Relaxed surfaces of Bi10Sb2Cu11S23 (Pm)

Miller indices refer to the conventional cell with roughly a = 6.2 Å, b = 11.8 Å, c = 14.3 Å, beta = 89.8°. A slab's termination, or an adsorbate's site, needn't be the most stable one. Unless it was free, the lattice is the bulk crystal's, which may come from another functional.

A (001) slab with H added as an adsorbate (10 Bi, 11 Cu, 1 H, 23 S and 2 Sb atoms), relaxed in r2SCAN with the first 34 atoms held:
47
Lattice="6.1832 0 0 0 11.7094 0 0 0 26.8969" pbc="T T F"
S 0.914 5.855 5.79
S 0.894 1.916 5.912
S 0.894 9.793 5.912
Cu 4.977 5.855 6.424
Cu 4.957 1.955 6.57
Cu 4.957 9.754 6.57
S 4.011 3.926 7.006
S 4.011 7.784 7.006
S 3.988 0 7.058
Bi 1.471 3.9 7.526
Bi 1.471 7.81 7.526
Bi 1.476 0 7.68
Bi 4.691 5.855 9.492
Bi 4.723 1.905 9.614
Bi 4.723 9.805 9.614
S 2.193 2.03 9.905
S 2.193 9.68 9.905
S 2.201 5.855 10.08
Cu 1.486 3.893 11.095
Cu 1.486 7.817 11.095
S 5.393 3.918 11.211
S 5.393 7.791 11.211
S 4.953 0 11.403
S 2.256 3.765 13.24
S 2.256 7.944 13.24
Cu 6.149 0 13.348
Cu 4.536 3.858 13.319
Cu 4.536 7.851 13.319
S 5.202 5.855 14.334
S 5.345 1.969 14.394
S 5.345 9.74 14.394
Sb 1.582 1.74 14.625
Sb 1.582 9.97 14.625
Bi 1.499 5.855 14.932
Bi 4.293 0 16.643
Bi 4.465 3.924 16.761
Bi 4.467 7.788 16.762
Cu 1.778 1.965 17.268
Cu 1.783 9.739 17.266
S 0.777 3.955 17.369
S 0.78 7.75 17.363
S 0.659 11.705 17.63
Cu 1.776 5.852 17.922
S 3.778 1.914 18.343
S 3.781 9.796 18.346
S 3.9 5.856 18.497
H 0.202 11.701 18.901

A (001) slab with H added as an adsorbate (10 Bi, 11 Cu, 1 H, 23 S and 2 Sb atoms), relaxed in r2SCAN with the first 34 atoms held:
47
Lattice="6.1832 0 0 0 11.7094 0 0 0 26.8969" pbc="T T F"
S 3.94 5.855 5.845
S 3.817 1.936 6.042
S 3.817 9.774 6.042
Cu 1.816 5.855 6.411
S 0.766 0 7.05
Cu 1.78 1.989 7.058
S 0.827 3.99 7.1
S 0.827 7.719 7.1
Cu 1.78 9.72 7.058
Bi 4.467 3.925 7.594
Bi 4.467 7.784 7.594
Bi 4.471 0 7.716
Bi 1.499 5.855 9.465
Sb 1.582 1.74 9.772
Sb 1.582 9.97 9.772
S 5.345 1.969 10.003
S 5.345 9.74 10.003
S 5.202 5.855 10.063
Cu 6.149 0 11.049
Cu 4.536 3.858 11.078
Cu 4.536 7.851 11.078
S 2.256 3.765 11.157
S 2.256 7.944 11.157
S 4.953 0 12.994
S 5.393 3.918 13.186
S 5.393 7.791 13.186
Cu 1.486 3.893 13.302
Cu 1.486 7.817 13.302
S 2.201 5.855 14.317
S 2.193 2.03 14.492
S 2.193 9.68 14.492
Bi 4.723 1.905 14.783
Bi 4.723 9.805 14.783
Bi 4.691 5.855 14.905
Bi 1.58 8.046 16.565
Bi 1.43 0.11 16.733
Bi 1.436 3.882 16.664
S 3.931 0.042 17.359
S 3.879 3.938 17.433
S 3.996 7.863 17.381
Cu 4.88 2.001 17.807
Cu 4.948 9.825 17.796
Cu 4.779 5.881 17.95
S 0.825 2.007 18.431
S 0.899 9.823 18.38
S 0.703 5.793 18.65
H 0.749 4.838 19.601

A (001) slab with S added as an adsorbate (10 Bi, 11 Cu, 24 S and 2 Sb atoms), relaxed in r2SCAN with the first 34 atoms held:
47
Lattice="6.1832 0 0 0 11.7094 0 0 0 26.8969" pbc="T T F"
S 3.94 5.855 5.845
S 3.817 1.936 6.042
S 3.817 9.774 6.042
Cu 1.816 5.855 6.411
S 0.766 0 7.05
Cu 1.78 1.989 7.058
S 0.827 3.99 7.1
S 0.827 7.719 7.1
Cu 1.78 9.72 7.058
Bi 4.467 3.925 7.594
Bi 4.467 7.784 7.594
Bi 4.471 0 7.716
Bi 1.499 5.855 9.465
Sb 1.582 1.74 9.772
Sb 1.582 9.97 9.772
S 5.345 1.969 10.003
S 5.345 9.74 10.003
S 5.202 5.855 10.063
Cu 6.149 0 11.049
Cu 4.536 3.858 11.078
Cu 4.536 7.851 11.078
S 2.256 3.765 11.157
S 2.256 7.944 11.157
S 4.953 0 12.994
S 5.393 3.918 13.186
S 5.393 7.791 13.186
Cu 1.486 3.893 13.302
Cu 1.486 7.817 13.302
S 2.201 5.855 14.317
S 2.193 2.03 14.492
S 2.193 9.68 14.492
Bi 4.723 1.905 14.783
Bi 4.723 9.805 14.783
Bi 4.691 5.855 14.905
Bi 1.478 0.035 16.553
Bi 1.372 7.89 16.878
Bi 1.64 3.889 17.232
S 4.226 3.814 17.308
S 3.968 11.653 17.286
S 3.889 7.72 17.435
Cu 5.057 1.801 17.832
Cu 4.879 9.662 17.799
Cu 4.751 5.782 18.21
S 0.829 9.901 18.377
S 0.983 1.749 18.509
S 0.439 6.554 19.119
S 1.897 5.129 19.482

A (001) slab with S added as an adsorbate (10 Bi, 11 Cu, 24 S and 2 Sb atoms), relaxed in r2SCAN with the first 34 atoms held:
47
Lattice="6.1832 0 0 0 11.7094 0 0 0 26.8969" pbc="T T F"
S 0.914 5.855 5.79
S 0.894 1.916 5.912
S 0.894 9.793 5.912
Cu 4.977 5.855 6.424
Cu 4.957 1.955 6.57
Cu 4.957 9.754 6.57
S 4.011 3.926 7.006
S 4.011 7.784 7.006
S 3.988 0 7.058
Bi 1.471 3.9 7.526
Bi 1.471 7.81 7.526
Bi 1.476 0 7.68
Bi 4.691 5.855 9.492
Bi 4.723 1.905 9.614
Bi 4.723 9.805 9.614
S 2.193 2.03 9.905
S 2.193 9.68 9.905
S 2.201 5.855 10.08
Cu 1.486 3.893 11.095
Cu 1.486 7.817 11.095
S 5.393 3.918 11.211
S 5.393 7.791 11.211
S 4.953 0 11.403
S 2.256 3.765 13.24
S 2.256 7.944 13.24
Cu 6.149 0 13.348
Cu 4.536 3.858 13.319
Cu 4.536 7.851 13.319
S 5.202 5.855 14.334
S 5.345 1.969 14.394
S 5.345 9.74 14.394
Sb 1.582 1.74 14.625
Sb 1.582 9.97 14.625
Bi 1.499 5.855 14.932
Bi 4.466 0.015 16.526
Bi 4.359 7.84 16.87
S 1.04 3.931 17.222
Bi 4.632 3.968 17.242
Cu 1.858 1.871 17.334
S 0.716 7.661 17.315
Cu 1.717 9.651 17.325
S 0.74 11.665 17.29
Cu 1.622 5.816 18.254
S 3.77 9.891 18.281
S 3.875 1.787 18.367
S 3.482 6.576 19.155
S 4.921 5.13 19.517

A (001) slab with S added as an adsorbate (10 Bi, 11 Cu, 24 S and 2 Sb atoms), relaxed in r2SCAN with the first 34 atoms held:
47
Lattice="6.1832 0 0 0 11.7094 0 0 0 26.8969" pbc="T T F"
S 3.94 5.855 5.845
S 3.817 1.936 6.042
S 3.817 9.774 6.042
Cu 1.816 5.855 6.411
S 0.766 0 7.05
Cu 1.78 1.989 7.058
S 0.827 3.99 7.1
S 0.827 7.719 7.1
Cu 1.78 9.72 7.058
Bi 4.467 3.925 7.594
Bi 4.467 7.784 7.594
Bi 4.471 0 7.716
Bi 1.499 5.855 9.465
Sb 1.582 1.74 9.772
Sb 1.582 9.97 9.772
S 5.345 1.969 10.003
S 5.345 9.74 10.003
S 5.202 5.855 10.063
Cu 6.149 0 11.049
Cu 4.536 3.858 11.078
Cu 4.536 7.851 11.078
S 2.256 3.765 11.157
S 2.256 7.944 11.157
S 4.953 0 12.994
S 5.393 3.918 13.186
S 5.393 7.791 13.186
Cu 1.486 3.893 13.302
Cu 1.486 7.817 13.302
S 2.201 5.855 14.317
S 2.193 2.03 14.492
S 2.193 9.68 14.492
Bi 4.723 1.905 14.783
Bi 4.723 9.805 14.783
Bi 4.691 5.855 14.905
Bi 1.485 0 16.732
Bi 1.486 3.858 16.784
Bi 1.486 7.852 16.784
S 4.028 3.944 17.263
S 4.028 7.766 17.263
S 3.993 0 17.36
Cu 4.958 1.974 17.793
Cu 4.958 9.735 17.793
Cu 4.499 5.855 18.392
S 0.9 1.942 18.454
S 0.9 9.768 18.454
S 1.606 5.855 18.751
S 6.081 5.855 19.876

A (001) slab with S added as an adsorbate (10 Bi, 11 Cu, 24 S and 2 Sb atoms), relaxed in r2SCAN with the first 34 atoms held:
47
Lattice="6.1832 0 0 0 11.7094 0 0 0 26.8969" pbc="T T F"
S 0.914 5.855 5.79
S 0.894 1.916 5.912
S 0.894 9.793 5.912
Cu 4.977 5.855 6.424
Cu 4.957 1.955 6.57
Cu 4.957 9.754 6.57
S 4.011 3.926 7.006
S 4.011 7.784 7.006
S 3.988 0 7.058
Bi 1.471 3.9 7.526
Bi 1.471 7.81 7.526
Bi 1.476 0 7.68
Bi 4.691 5.855 9.492
Bi 4.723 1.905 9.614
Bi 4.723 9.805 9.614
S 2.193 2.03 9.905
S 2.193 9.68 9.905
S 2.201 5.855 10.08
Cu 1.486 3.893 11.095
Cu 1.486 7.817 11.095
S 5.393 3.918 11.211
S 5.393 7.791 11.211
S 4.953 0 11.403
S 2.256 3.765 13.24
S 2.256 7.944 13.24
Cu 6.149 0 13.348
Cu 4.536 3.858 13.319
Cu 4.536 7.851 13.319
S 5.202 5.855 14.334
S 5.345 1.969 14.394
S 5.345 9.74 14.394
Sb 1.582 1.74 14.625
Sb 1.582 9.97 14.625
Bi 1.499 5.855 14.932
Bi 4.338 0 16.661
Bi 4.47 3.923 16.804
Bi 4.47 7.787 16.804
Cu 1.786 1.976 17.274
S 0.822 3.988 17.309
S 0.822 7.722 17.309
Cu 1.786 9.734 17.274
S 0.737 0 17.606
Cu 1.814 5.855 17.992
S 3.809 1.92 18.353
S 3.809 9.789 18.353
S 3.938 5.855 18.55
S 0.605 0 19.579

A (001) slab (10 Bi, 11 Cu, 23 S and 2 Sb atoms), relaxed in r2SCAN with the first 34 atoms held:
46
Lattice="6.1832 0 0 0 11.7094 0 0 0 26.8969" pbc="T T F"
S 3.94 5.855 5.845
S 3.817 1.936 6.042
S 3.817 9.774 6.042
Cu 1.816 5.855 6.411
S 0.766 0 7.05
Cu 1.78 1.989 7.058
S 0.827 3.99 7.1
S 0.827 7.719 7.1
Cu 1.78 9.72 7.058
Bi 4.467 3.925 7.594
Bi 4.467 7.784 7.594
Bi 4.471 0 7.716
Bi 1.499 5.855 9.465
Sb 1.582 1.74 9.772
Sb 1.582 9.97 9.772
S 5.345 1.969 10.003
S 5.345 9.74 10.003
S 5.202 5.855 10.063
Cu 6.149 0 11.049
Cu 4.536 3.858 11.078
Cu 4.536 7.851 11.078
S 2.256 3.765 11.157
S 2.256 7.944 11.157
S 4.953 0 12.994
S 5.393 3.918 13.186
S 5.393 7.791 13.186
Cu 1.486 3.893 13.302
Cu 1.486 7.817 13.302
S 2.201 5.855 14.317
S 2.193 2.03 14.492
S 2.193 9.68 14.492
Bi 4.723 1.905 14.783
Bi 4.723 9.805 14.783
Bi 4.691 5.855 14.905
Bi 1.475 0.011 16.711
Bi 1.471 3.908 16.867
Bi 1.468 7.825 16.86
S 3.983 0.003 17.342
S 4.012 3.931 17.382
S 4.008 7.787 17.385
Cu 4.953 1.955 17.826
Cu 4.952 9.753 17.828
Cu 4.977 5.86 17.981
S 0.891 1.924 18.481
S 0.89 9.806 18.48
S 0.92 5.87 18.599

A (001) slab (10 Bi, 11 Cu, 23 S and 2 Sb atoms), relaxed in HSE06+D4 with the first 34 atoms held:
46
Lattice="6.1832 0 0 0 11.7094 0 0 0 26.8969" pbc="T T F"
S 3.94 5.855 5.845
S 3.817 1.936 6.042
S 3.817 9.774 6.042
Cu 1.816 5.855 6.411
S 0.766 0 7.05
Cu 1.78 1.989 7.058
S 0.827 3.99 7.1
S 0.827 7.719 7.1
Cu 1.78 9.72 7.058
Bi 4.467 3.925 7.594
Bi 4.467 7.784 7.594
Bi 4.471 0 7.716
Bi 1.499 5.855 9.465
Sb 1.582 1.74 9.772
Sb 1.582 9.97 9.772
S 5.345 1.969 10.003
S 5.345 9.74 10.003
S 5.202 5.855 10.063
Cu 6.149 0 11.049
Cu 4.536 3.858 11.078
Cu 4.536 7.851 11.078
S 2.256 3.765 11.157
S 2.256 7.944 11.157
S 4.953 0 12.994
S 5.393 3.918 13.186
S 5.393 7.791 13.186
Cu 1.486 3.893 13.302
Cu 1.486 7.817 13.302
S 2.201 5.855 14.317
S 2.193 2.03 14.492
S 2.193 9.68 14.492
Bi 4.723 1.905 14.783
Bi 4.723 9.805 14.783
Bi 4.691 5.855 14.905
Bi 1.45 0 16.594
Bi 1.45 3.898 16.75
Bi 1.45 7.811 16.75
S 3.944 0 17.186
S 3.975 3.932 17.226
S 3.975 7.778 17.226
Cu 4.917 1.959 17.78
Cu 4.917 9.75 17.78
Cu 4.952 5.855 17.926
S 0.9 1.915 18.348
S 0.9 9.795 18.348
S 0.932 5.855 18.467

A (001) slab with H added as an adsorbate (10 Bi, 11 Cu, 1 H, 23 S and 2 Sb atoms), relaxed in HSE06+D4 with the first 34 atoms held:
47
Lattice="6.1832 0 0 0 11.7094 0 0 0 26.8969" pbc="T T F"
S 3.94 5.855 5.845
S 3.817 1.936 6.042
S 3.817 9.774 6.042
Cu 1.816 5.855 6.411
S 0.766 0 7.05
Cu 1.78 1.989 7.058
S 0.827 3.99 7.1
S 0.827 7.719 7.1
Cu 1.78 9.72 7.058
Bi 4.467 3.925 7.594
Bi 4.467 7.784 7.594
Bi 4.471 0 7.716
Bi 1.499 5.855 9.465
Sb 1.582 1.74 9.772
Sb 1.582 9.97 9.772
S 5.345 1.969 10.003
S 5.345 9.74 10.003
S 5.202 5.855 10.063
Cu 6.149 0 11.049
Cu 4.536 3.858 11.078
Cu 4.536 7.851 11.078
S 2.256 3.765 11.157
S 2.256 7.944 11.157
S 4.953 0 12.994
S 5.393 3.918 13.186
S 5.393 7.791 13.186
Cu 1.486 3.893 13.302
Cu 1.486 7.817 13.302
S 2.201 5.855 14.317
S 2.193 2.03 14.492
S 2.193 9.68 14.492
Bi 4.723 1.905 14.783
Bi 4.723 9.805 14.783
Bi 4.691 5.855 14.905
Bi 1.419 3.849 16.539
Bi 1.555 8.04 16.52
Bi 1.4 0.092 16.638
S 3.885 0.024 17.221
S 3.84 3.919 17.287
S 3.956 7.843 17.273
Cu 4.841 1.979 17.786
Cu 4.906 9.808 17.791
Cu 4.7 5.85 17.961
S 0.834 1.995 18.316
S 0.9 9.834 18.297
S 0.703 5.827 18.452
H 0.949 5.074 19.54

A (001) slab with S added as an adsorbate (10 Bi, 11 Cu, 24 S and 2 Sb atoms), relaxed in HSE06+D4 with the first 34 atoms held:
47
Lattice="6.1832 0 0 0 11.7094 0 0 0 26.8969" pbc="T T F"
S 3.94 5.855 5.845
S 3.817 1.936 6.042
S 3.817 9.774 6.042
Cu 1.816 5.855 6.411
S 0.766 0 7.05
Cu 1.78 1.989 7.058
S 0.827 3.99 7.1
S 0.827 7.719 7.1
Cu 1.78 9.72 7.058
Bi 4.467 3.925 7.594
Bi 4.467 7.784 7.594
Bi 4.471 0 7.716
Bi 1.499 5.855 9.465
Sb 1.582 1.74 9.772
Sb 1.582 9.97 9.772
S 5.345 1.969 10.003
S 5.345 9.74 10.003
S 5.202 5.855 10.063
Cu 6.149 0 11.049
Cu 4.536 3.858 11.078
Cu 4.536 7.851 11.078
S 2.256 3.765 11.157
S 2.256 7.944 11.157
S 4.953 0 12.994
S 5.393 3.918 13.186
S 5.393 7.791 13.186
Cu 1.486 3.893 13.302
Cu 1.486 7.817 13.302
S 2.201 5.855 14.317
S 2.193 2.03 14.492
S 2.193 9.68 14.492
Bi 4.723 1.905 14.783
Bi 4.723 9.805 14.783
Bi 4.691 5.855 14.905
Bi 1.444 0.023 16.481
Bi 1.355 7.902 16.736
Bi 1.612 3.858 16.996
S 4.174 3.81 17.137
S 3.851 7.73 17.243
S 3.921 11.657 17.15
Cu 5.014 1.809 17.797
Cu 4.843 9.669 17.764
Cu 4.651 5.782 18.14
S 0.838 9.88 18.267
S 0.991 1.777 18.372
S 0.44 6.535 18.932
S 1.919 5.131 19.223
